Relaxed structures from a DFT study of an O vacancy in a stack of monoclinic HfO2(010) between Mo(110) electrodes

They can include metastable forms and reference structures, such as a clean host or a free molecule. Learned potentials proposed many of the starting structures, and made any amorphous part.

A periodic cell (Hf56Mo75O111), relaxed in r2SCAN:
242
Lattice="10.59 0 0 -1.6816 10.0883 0 0.6864 0.2743 29.7696" pbc="T T T"
Mo 1.244 3.583 0.016
Mo 6.817 7.606 0.014
Mo 9.144 2.884 0.056
Mo 1.406 6.301 0.111
Mo 1.705 8.888 0.062
Mo 9.007 0.191 0.164
Mo 6.691 4.997 0.154
Mo 4.964 0.57 2.136
Mo 7.617 1.22 2.167
Mo -0.197 1.905 2.237
Mo 2.466 2.582 2.196
Mo 5.171 3.251 2.155
Mo 7.922 3.944 2.183
Mo -0.025 4.586 2.201
Mo 2.737 5.28 2.152
Mo 5.406 5.926 2.18
Mo 8.162 6.665 2.203
Mo 0.262 7.251 2.197
Mo 3.023 7.971 2.151
Mo 5.706 8.634 2.169
Mo 8.447 9.326 2.208
Mo 0.55 9.979 2.18
Mo 8.87 0.222 4.419
Mo 0.997 0.898 4.404
Mo 3.706 1.575 4.376
Mo 6.423 2.252 4.377
Mo 9.121 2.918 4.412
Mo 1.252 3.589 4.399
Mo 3.961 4.263 4.376
Mo 6.667 4.946 4.402
Mo 9.389 5.602 4.429
Mo 1.499 6.261 4.386
Mo 4.221 6.951 4.387
Mo 6.938 7.621 4.386
Mo -0.948 8.298 4.436
Mo 1.769 8.96 4.367
Mo 4.474 9.641 4.396
Mo 2.968 7.933 6.545
Mo 4.946 0.527 6.578
Mo 7.657 1.242 6.592
Mo 10.358 1.894 6.638
Mo 2.53 2.588 6.579
Mo 5.202 3.256 6.593
Mo 7.911 3.933 6.629
Mo 0.022 4.607 6.63
Mo 2.711 5.268 6.59
Mo 5.458 5.957 6.613
Mo 0.288 7.303 6.625
Mo 5.691 8.627 6.646
Mo 8.404 9.296 6.648
Mo 0.551 9.995 6.611
Mo 8.129 6.614 6.69
Mo 1.103 0.887 8.702
Mo 6.36 2.216 8.673
Mo 4.045 7.002 8.669
Mo 1.773 8.942 8.722
Mo 8.773 0.186 8.817
Mo 3.807 1.628 8.837
Mo 9.164 2.867 8.76
Mo 1.382 3.506 8.77
Mo 3.933 4.302 8.818
Mo 9.501 5.59 8.781
Mo -0.949 8.287 8.825
Mo 4.542 9.679 8.793
Mo 6.514 5.014 8.852
Mo 7.006 7.604 8.923
Mo 1.435 6.168 8.95
O 3.469 8.546 10.308
O 6.852 3.451 10.354
O 9.449 4.216 10.425
O 0.423 9.172 10.406
O 9.061 1.502 10.529
O 6.65 6.253 10.69
O 3.558 1.478 10.857
O 1.504 6.345 11.157
Hf 0.047 2.679 11.261
Hf 4.986 7.398 11.28
Hf 5.261 2.538 11.363
Hf 2.776 4.775 11.409
Hf -0.241 7.359 11.38
Hf 2.121 9.75 11.65
Hf 7.879 4.792 11.652
Hf 7.463 9.901 11.729
O 5.544 0.745 12.276
O 0.264 0.874 12.279
O 4.256 5.902 12.431
O 9.602 5.871 12.491
O 1.324 3.757 12.672
O 6.046 8.534 12.654
O 3.96 3.452 12.78
O 6.584 3.49 12.839
O 8.682 8.497 12.757
O 9.249 3.407 12.877
O 0.773 8.47 12.854
O 3.38 8.441 12.959
O 8.13 0.847 13.2
O 7.103 5.899 13.231
O 2.893 0.79 13.288
Hf -0.564 9.89 13.804
Hf 4.731 9.86 13.837
Hf -0.01 4.772 13.908
Hf 5.389 4.877 13.882
Hf 2.778 2.554 14.29
Hf 8.012 2.566 14.313
Hf 7.322 7.619 14.263
Hf 2.055 7.821 14.408
O 0.362 6.564 14.833
O 6.281 1.514 14.933
O 0.999 1.568 14.869
O 5.52 6.622 14.962
O 4.183 3.958 15.336
O 8.746 8.998 15.304
O 9.452 3.943 15.367
O 1.523 3.988 15.379
O 6.09 9.005 15.382
O 3.422 9.068 15.428
O 6.811 3.979 15.457
O 0.78 9.037 15.466
O 2.912 6.539 15.706
O 8.232 6.544 15.737
O 8.965 1.533 15.819
O 3.642 1.574 15.859
Hf -0.649 7.604 16.431
Hf 0.142 2.562 16.458
Hf 5.428 2.588 16.472
Hf 4.637 7.621 16.478
Hf 2.843 4.827 16.882
Hf 8.132 4.83 16.906
Hf 7.34 9.872 16.879
Hf 2.038 9.92 16.962
O 10.789 0.815 17.501
O 4.602 5.873 17.535
O 9.931 5.861 17.497
O 5.465 0.855 17.569
O 1.433 3.446 17.912
O 0.609 8.492 17.933
O 5.908 8.494 17.921
O 6.72 3.444 17.952
O 9.37 3.443 17.993
O 4.07 3.46 18.018
O 3.255 8.489 18.034
O 8.563 8.461 17.97
O 8.131 0.815 18.41
O 1.972 5.892 18.379
O 7.254 5.893 18.384
O 2.829 0.833 18.459
Hf 0.216 4.837 19.048
Hf 5.5 4.84 19.068
Hf -0.62 9.872 19.056
Hf 4.684 9.875 19.075
Hf 2.797 2.591 19.515
Hf 8.099 2.573 19.489
Hf 1.96 7.619 19.503
Hf 7.258 7.624 19.486
O 6.344 1.534 20.14
O 1.03 1.552 20.099
O 0.191 6.59 20.103
O 5.487 6.594 20.123
O 4.23 3.971 20.543
O 9.518 3.969 20.495
O 3.384 9.011 20.539
O 8.673 9.003 20.486
O 1.582 3.987 20.599
O 6.874 3.974 20.602
O 0.731 9.011 20.609
O 6.03 9.002 20.615
O 8.989 1.537 20.992
O 3.674 1.559 21.039
O 2.836 6.578 21.027
O 8.131 6.574 20.996
Hf 0.162 2.593 21.646
Hf -0.704 7.623 21.648
Hf 5.464 2.583 21.663
Hf 4.598 7.609 21.68
Hf 2.885 4.84 22.12
Hf 8.161 4.829 22.088
Hf 2.019 9.875 22.093
Hf 7.308 9.879 22.073
O 5.474 0.83 22.718
O 10.78 0.809 22.663
O 4.662 5.852 22.727
O 9.944 5.85 22.671
O 6.77 3.433 23.115
O 9.402 3.414 23.12
O 1.488 3.467 23.108
O 0.566 8.506 23.123
O 8.502 8.464 23.145
O 4.131 3.449 23.245
O 3.211 8.483 23.215
O 5.851 8.483 23.155
O 8.119 0.784 23.598
O 2.902 0.782 23.67
O 2.039 5.886 23.669
O 7.308 5.867 23.653
Hf 0.232 4.866 24.228
Hf -0.686 9.893 24.237
Hf 5.556 4.814 24.297
Hf 4.61 9.89 24.263
Hf 8.188 2.545 24.658
Hf 2.874 2.557 24.688
Hf 7.205 7.648 24.683
Hf 1.871 7.653 24.709
O 1.098 1.595 25.155
O 0.11 6.636 25.23
O 5.429 6.581 25.34
O 6.431 1.493 25.352
O 9.539 3.996 25.556
O 8.544 9.056 25.62
O 6.949 3.882 25.774
O 4.321 4.02 25.819
O 3.255 9.047 25.752
O 1.636 3.93 25.877
O 0.582 8.977 25.858
O 5.895 8.976 25.876
O 9.262 1.481 26.081
O 3.892 1.657 26.235
O 2.709 6.641 26.317
O 8.01 6.676 26.292
Hf 4.465 7.652 26.8
Hf 0.366 2.556 26.892
Hf 9.749 7.682 26.869
Hf 5.705 2.546 27.003
Hf 2.98 4.841 27.202
Hf 8.308 4.824 27.162
Hf 1.567 10.131 27.246
Hf 7.008 10.052 27.221
O 1.513 1.014 27.599
O 10.059 5.823 27.618
O 7.227 1.317 27.909
O 9.366 3.257 27.913
O 4.556 5.981 28.044
O 6.663 4.087 28.284
O 8.53 9.042 28.29
O 4.973 0.344 28.377
Mo 1.722 1.272 29.64
Mo 10.076 6.004 29.617
Mo 5.055 9.974 29.555
Mo 4.587 4.471 29.66
Mo 5.002 7.281 29.709
Mo -0.269 8.563 29.697
Mo 4.353 1.871 29.763
Mo 7.187 2.483 29.758

A periodic cell (Hf56Mo75O111, net moment 1 μB), relaxed in r2SCAN:
242
Lattice="10.59 0 0 -1.6816 10.0883 0 0.6864 0.2743 29.7696" pbc="T T T"
Mo 3.657 1.611 -0.003
Mo 1.232 3.596 0.021
Mo 6.805 7.619 0.017
Mo 9.134 2.897 0.059
Mo 1.395 6.316 0.112
Mo 1.693 8.902 0.066
Mo 8.997 0.205 0.166
Mo 6.679 5.011 0.157
Mo 4.952 0.586 2.139
Mo 7.604 1.235 2.17
Mo -0.208 1.92 2.237
Mo 2.454 2.597 2.197
Mo 5.159 3.267 2.157
Mo 7.909 3.959 2.183
Mo -0.037 4.601 2.202
Mo 2.725 5.295 2.152
Mo 5.394 5.941 2.183
Mo 8.15 6.679 2.205
Mo 0.25 7.266 2.197
Mo 3.013 7.986 2.153
Mo 5.696 8.65 2.17
Mo 8.435 9.34 2.208
Mo 0.538 9.995 2.18
Mo 8.855 0.239 4.417
Mo 0.985 0.914 4.402
Mo 3.695 1.593 4.375
Mo 6.408 2.269 4.378
Mo 9.105 2.933 4.41
Mo 1.238 3.605 4.394
Mo 3.947 4.28 4.376
Mo 6.653 4.961 4.405
Mo 9.372 5.617 4.426
Mo 1.485 6.277 4.383
Mo 4.209 6.968 4.384
Mo 6.925 7.637 4.386
Mo -0.962 8.316 4.433
Mo 1.758 8.98 4.365
Mo 4.461 9.658 4.398
Mo 2.952 7.949 6.539
Mo 4.933 0.551 6.58
Mo 7.64 1.257 6.59
Mo 10.341 1.912 6.632
Mo 2.516 2.611 6.581
Mo 5.185 3.273 6.602
Mo 7.89 3.949 6.633
Mo 0.004 4.62 6.618
Mo 2.705 5.284 6.579
Mo 5.447 5.975 6.617
Mo 0.273 7.322 6.609
Mo 5.676 8.645 6.643
Mo 8.39 9.314 6.643
Mo 0.538 10.015 6.606
Mo 8.114 6.629 6.687
Mo 1.083 0.914 8.69
Mo 6.345 2.24 8.689
Mo 9.142 2.878 8.745
Mo 4.019 7.021 8.66
Mo 1.76 8.975 8.703
Mo 8.759 0.206 8.811
Mo 1.378 3.536 8.753
Mo 3.913 4.338 8.834
Mo 9.487 5.607 8.764
Mo -0.965 8.317 8.82
Mo 4.523 9.701 8.783
Mo 3.789 1.657 8.856
Mo 6.471 5.03 8.873
Mo 1.407 6.186 8.913
Mo 7.009 7.63 8.924
O 3.475 8.547 10.287
O 6.81 3.48 10.379
O 9.434 4.225 10.406
O 0.433 9.165 10.397
O 9.01 1.487 10.542
O 6.7 6.256 10.682
O 3.541 1.47 10.868
O 1.46 6.443 10.979
Hf 0.031 2.621 11.238
Hf 5.03 7.408 11.253
Hf 5.209 2.57 11.394
Hf -0.294 7.387 11.379
Hf 2.664 4.917 11.585
Hf 7.894 4.767 11.702
Hf 2.109 9.743 11.679
Hf 7.445 9.895 11.753
O 0.264 0.826 12.268
O 5.528 0.764 12.288
O 4.373 5.888 12.373
O 9.632 5.871 12.521
O 1.331 3.539 12.612
O 6.034 8.535 12.665
O 3.96 3.477 12.838
O 8.661 8.475 12.784
O 9.276 3.391 12.853
O 6.595 3.483 12.857
O 3.382 8.443 12.932
O 0.742 8.461 12.851
O 8.137 0.842 13.227
O 2.892 0.762 13.31
O 7.118 5.892 13.262
O 1.822 5.858 13.448
Hf 0.128 4.759 13.842
Hf -0.566 9.86 13.834
Hf 5.386 4.872 13.906
Hf 4.71 9.864 13.858
Hf 2.772 2.535 14.308
Hf 8.031 2.585 14.318
Hf 2.079 7.646 14.306
Hf 7.302 7.621 14.287
O 0.996 1.534 14.893
O 6.286 1.527 14.94
O 5.453 6.637 14.95
O 8.71 9.022 15.328
O 1.523 3.941 15.423
O 4.174 3.956 15.371
O 9.48 3.973 15.352
O 3.423 9.047 15.413
O 6.075 9.01 15.399
O 6.815 3.987 15.467
O 0.742 8.856 15.459
O 8.949 1.558 15.842
O 8.207 6.57 15.776
O 3.644 1.539 15.858
O 2.802 6.602 15.904
Hf 0.136 2.578 16.464
Hf 5.424 2.577 16.485
Hf 4.606 7.63 16.505
Hf -0.717 7.671 16.535
Hf 2.836 4.829 16.913
Hf 8.149 4.828 16.896
Hf 2.03 9.867 16.927
Hf 7.311 9.897 16.888
O 10.772 0.818 17.517
O 4.621 5.861 17.54
O 9.972 5.867 17.476
O 5.453 0.833 17.563
O 1.428 3.446 17.94
O 5.892 8.503 17.94
O 4.078 3.448 18.04
O 6.724 3.442 17.956
O 9.373 3.456 18.007
O 0.597 8.505 17.975
O 8.542 8.474 17.993
O 3.242 8.492 18.061
O 2.831 0.832 18.447
O 8.113 0.828 18.425
O 7.276 5.888 18.404
O 1.995 5.865 18.467
Hf 0.218 4.845 19.067
Hf 5.504 4.837 19.072
Hf -0.621 9.903 19.079
Hf 4.665 9.886 19.087
Hf 2.798 2.589 19.516
Hf 8.093 2.586 19.497
Hf 1.951 7.622 19.527
Hf 7.237 7.621 19.505
O 6.331 1.547 20.148
O 1.031 1.562 20.117
O 0.166 6.606 20.11
O 5.474 6.596 20.131
O 9.512 3.979 20.511
O 8.661 9.011 20.498
O 1.574 3.988 20.621
O 4.224 3.979 20.556
O 6.87 3.98 20.616
O 0.72 9.022 20.635
O 3.374 9.018 20.559
O 6.015 9.008 20.633
O 8.984 1.545 21.001
O 8.113 6.587 21.022
O 3.669 1.563 21.051
O 2.818 6.595 21.066
Hf 0.156 2.605 21.66
Hf 5.456 2.592 21.672
Hf -0.716 7.637 21.661
Hf 4.589 7.616 21.693
Hf 2.878 4.845 22.129
Hf 8.154 4.837 22.099
Hf 2.011 9.883 22.106
Hf 7.299 9.889 22.079
O 5.467 0.839 22.731
O 10.774 0.817 22.673
O 4.659 5.857 22.737
O 9.939 5.859 22.681
O 6.763 3.442 23.127
O 9.396 3.422 23.133
O 1.48 3.474 23.126
O 0.556 8.513 23.142
O 3.204 8.493 23.233
O 5.842 8.49 23.17
O 8.492 8.476 23.159
O 4.124 3.456 23.258
O 8.11 0.793 23.607
O 2.892 0.79 23.684
O 2.034 5.89 23.689
O 7.302 5.875 23.67
Hf 0.223 4.877 24.238
Hf -0.697 9.903 24.247
Hf 5.548 4.823 24.306
Hf 4.601 9.9 24.272
Hf 2.863 2.566 24.695
Hf 8.178 2.555 24.665
Hf 1.86 7.661 24.717
Hf 7.194 7.657 24.691
O 1.087 1.605 25.165
O 0.098 6.645 25.241
O 6.422 1.503 25.362
O 5.417 6.59 25.351
O 9.53 4.005 25.567
O 8.532 9.066 25.633
O 6.94 3.891 25.783
O 4.313 4.03 25.83
O 3.241 9.06 25.767
O 1.626 3.938 25.89
O 0.569 8.986 25.87
O 5.883 8.986 25.886
O 9.253 1.491 26.088
O 3.884 1.67 26.245
O 2.697 6.653 26.332
O 7.999 6.687 26.305
Hf 4.453 7.663 26.807
Hf 0.355 2.564 26.898
Hf 9.738 7.692 26.875
Hf 5.696 2.558 27.006
Hf 8.298 4.834 27.167
Hf 2.971 4.852 27.207
Hf 1.563 10.14 27.247
Hf 6.998 10.062 27.226
O 1.507 1.024 27.605
O 10.05 5.832 27.626
O 7.217 1.328 27.915
O 9.353 3.265 27.92
O 4.545 5.992 28.054
O 6.653 4.1 28.29
O 8.521 9.057 28.299
O 4.965 0.354 28.384
Mo 1.712 1.286 29.641
Mo 10.064 6.017 29.622
Mo 5.045 9.989 29.56
Mo 4.575 4.486 29.667
Mo 4.991 7.295 29.713
Mo -0.281 8.576 29.702
Mo 7.175 2.497 29.761

A periodic cell (Hf56Mo75O111), relaxed in r2SCAN:
242
Lattice="10.59 0 0 -1.6816 10.0883 0 0.6864 0.2743 29.7696" pbc="T T T"
Mo 3.656 1.61 0
Mo 1.233 3.593 0.027
Mo 6.8 7.62 0.021
Mo 9.132 2.896 0.063
Mo 1.389 6.316 0.117
Mo 1.683 8.899 0.07
Mo 8.993 0.205 0.17
Mo 6.675 5.01 0.159
Mo 4.948 0.587 2.14
Mo 7.601 1.236 2.173
Mo -0.213 1.92 2.24
Mo 2.451 2.596 2.199
Mo 5.156 3.267 2.157
Mo 7.904 3.959 2.187
Mo -0.042 4.602 2.205
Mo 2.723 5.295 2.154
Mo 5.39 5.941 2.186
Mo 8.146 6.679 2.21
Mo 0.243 7.265 2.203
Mo 3.008 7.985 2.157
Mo 5.691 8.65 2.173
Mo 8.432 9.341 2.209
Mo 0.534 9.994 2.182
Mo 8.851 0.242 4.42
Mo 0.979 0.916 4.405
Mo 3.69 1.595 4.377
Mo 6.402 2.271 4.379
Mo 9.101 2.935 4.415
Mo 1.233 3.607 4.397
Mo 3.94 4.282 4.377
Mo 6.649 4.963 4.408
Mo 9.365 5.618 4.431
Mo 1.48 6.278 4.385
Mo 4.204 6.971 4.386
Mo 6.921 7.64 4.388
Mo -0.966 8.317 4.439
Mo 1.753 8.983 4.366
Mo 4.457 9.66 4.4
Mo 2.948 7.953 6.54
Mo 4.927 0.555 6.581
Mo 7.638 1.264 6.592
Mo 10.337 1.914 6.635
Mo 2.506 2.615 6.582
Mo 5.181 3.278 6.601
Mo 7.887 3.954 6.642
Mo 0.002 4.624 6.623
Mo 2.7 5.287 6.581
Mo 5.443 5.979 6.616
Mo 0.272 7.325 6.611
Mo 5.673 8.65 6.643
Mo 8.386 9.318 6.648
Mo 0.533 10.021 6.612
Mo 8.106 6.629 6.696
Mo 1.088 0.916 8.698
Mo 6.343 2.249 8.687
Mo 4.017 7.031 8.659
Mo 1.763 8.97 8.702
Mo 8.754 0.204 8.813
Mo 9.152 2.87 8.753
Mo 1.363 3.547 8.762
Mo 3.907 4.347 8.816
Mo 9.482 5.62 8.764
Mo -0.962 8.319 8.818
Mo 4.523 9.71 8.78
Mo 3.786 1.67 8.855
Mo 6.429 5.039 8.898
Mo 1.398 6.183 8.931
Mo 7.002 7.635 8.933
O 3.461 8.559 10.268
O 6.808 3.488 10.377
O 9.41 4.235 10.384
O 0.433 9.183 10.377
O 9.041 1.49 10.529
O 6.695 6.273 10.686
O 3.555 1.461 10.854
O 1.454 6.469 10.984
Hf 0.006 2.668 11.323
Hf 5.007 7.435 11.277
Hf 5.215 2.564 11.406
Hf -0.307 7.417 11.404
Hf 2.646 4.931 11.62
Hf 7.894 4.765 11.725
Hf 2.111 9.744 11.712
Hf 7.45 9.912 11.769
O 5.534 0.766 12.292
O 0.261 0.853 12.281
O 4.398 5.877 12.348
O 9.64 5.864 12.48
O 1.33 3.571 12.642
O 6.046 8.537 12.667
O 3.959 3.48 12.824
O 0.752 8.494 12.838
O 8.674 8.489 12.766
O 9.245 3.41 12.851
O 6.586 3.485 12.86
O 3.383 8.437 12.922
O 8.134 0.849 13.224
O 2.895 0.789 13.301
O 7.136 5.891 13.274
O 1.901 5.85 13.433
Hf 0.138 4.9 13.932
Hf 5.388 4.878 13.912
Hf -0.553 9.865 13.854
Hf 4.706 9.851 13.871
Hf 2.761 2.559 14.307
Hf 8.033 2.587 14.332
Hf 7.316 7.622 14.299
Hf 2.026 7.62 14.358
O 1 1.543 14.896
O 6.287 1.525 14.94
O 5.457 6.645 14.94
O 8.724 9.007 15.321
O 1.522 3.954 15.436
O 4.17 3.969 15.364
O 9.475 3.984 15.366
O 3.424 9.048 15.415
O 6.084 9.012 15.397
O 6.81 3.988 15.469
O 0.752 8.955 15.461
O 8.959 1.553 15.837
O 8.176 6.578 15.811
O 3.643 1.559 15.859
O 2.822 6.608 15.922
Hf -0.649 7.602 16.437
Hf 0.132 2.584 16.461
Hf 5.419 2.58 16.483
Hf 4.611 7.632 16.502
Hf 2.834 4.83 16.921
Hf 8.142 4.83 16.912
Hf 2.03 9.878 16.923
Hf 7.332 9.882 16.898
O 10.774 0.828 17.516
O 4.629 5.859 17.539
O 9.954 5.861 17.503
O 5.457 0.844 17.565
O 1.424 3.445 17.947
O 5.892 8.501 17.941
O 4.072 3.449 18.042
O 6.72 3.442 17.961
O 9.369 3.447 18.016
O 0.602 8.484 17.953
O 8.533 8.494 18.016
O 3.248 8.498 18.063
O 2.824 0.824 18.448
O 8.112 0.826 18.423
O 7.273 5.881 18.425
O 1.994 5.862 18.472
Hf 0.212 4.843 19.068
Hf 5.5 4.84 19.075
Hf -0.629 9.876 19.053
Hf 4.666 9.884 19.079
Hf 2.787 2.577 19.512
Hf 8.09 2.58 19.494
Hf 1.948 7.625 19.516
Hf 7.246 7.629 19.495
O 1.024 1.548 20.115
O 0.17 6.6 20.12
O 5.468 6.598 20.133
O 6.329 1.543 20.151
O 9.509 3.976 20.518
O 8.666 9.011 20.516
O 1.573 3.978 20.628
O 4.22 3.977 20.562
O 6.867 3.976 20.622
O 0.721 9.017 20.631
O 3.374 9.018 20.562
O 6.017 9.008 20.633
O 8.982 1.543 21.006
O 8.114 6.588 21.026
O 3.667 1.56 21.054
O 2.817 6.595 21.067
Hf 0.157 2.595 21.65
Hf 5.454 2.59 21.666
Hf -0.714 7.634 21.655
Hf 4.59 7.614 21.684
Hf 2.877 4.843 22.122
Hf 8.155 4.836 22.092
Hf 2.01 9.879 22.098
Hf 7.301 9.883 22.074
O 5.465 0.839 22.734
O 10.772 0.816 22.679
O 4.657 5.856 22.739
O 9.937 5.858 22.686
O 6.763 3.44 23.131
O 9.397 3.421 23.136
O 1.48 3.47 23.133
O 0.556 8.512 23.143
O 3.203 8.493 23.238
O 5.841 8.486 23.172
O 8.493 8.474 23.17
O 4.123 3.455 23.262
O 8.109 0.787 23.611
O 2.891 0.786 23.687
O 2.032 5.887 23.693
O 7.3 5.872 23.674
Hf 0.22 4.874 24.23
Hf -0.699 9.899 24.243
Hf 5.546 4.824 24.297
Hf 4.599 9.898 24.265
Hf 2.857 2.563 24.686
Hf 8.178 2.554 24.654
Hf 1.859 7.66 24.712
Hf 7.193 7.656 24.686
O 1.085 1.6 25.169
O 0.096 6.643 25.245
O 6.422 1.501 25.363
O 5.414 6.589 25.353
O 9.535 4 25.571
O 8.529 9.066 25.642
O 6.944 3.888 25.783
O 4.319 4.032 25.837
O 3.238 9.06 25.774
O 1.628 3.932 25.9
O 0.568 8.984 25.873
O 5.882 8.985 25.89
O 9.251 1.491 26.092
O 3.886 1.673 26.247
O 2.696 6.653 26.335
O 7.998 6.685 26.308
Hf 4.454 7.661 26.804
Hf 0.352 2.561 26.894
Hf 9.739 7.688 26.87
Hf 5.699 2.562 26.992
Hf 8.301 4.83 27.16
Hf 2.973 4.853 27.2
Hf 1.568 10.143 27.237
Hf 7.001 10.058 27.22
O 1.508 1.022 27.608
O 10.048 5.83 27.631
O 7.213 1.32 27.918
O 9.352 3.261 27.926
O 4.545 5.991 28.058
O 6.658 4.099 28.29
O 8.52 9.059 28.307
O 4.96 0.341 28.392
Mo 1.711 1.288 29.641
Mo 10.058 6.016 29.624
Mo 5.039 9.986 29.562
Mo 4.569 4.487 29.67
Mo 4.988 7.295 29.715
Mo -0.286 8.577 29.705
Mo 7.174 2.494 29.758
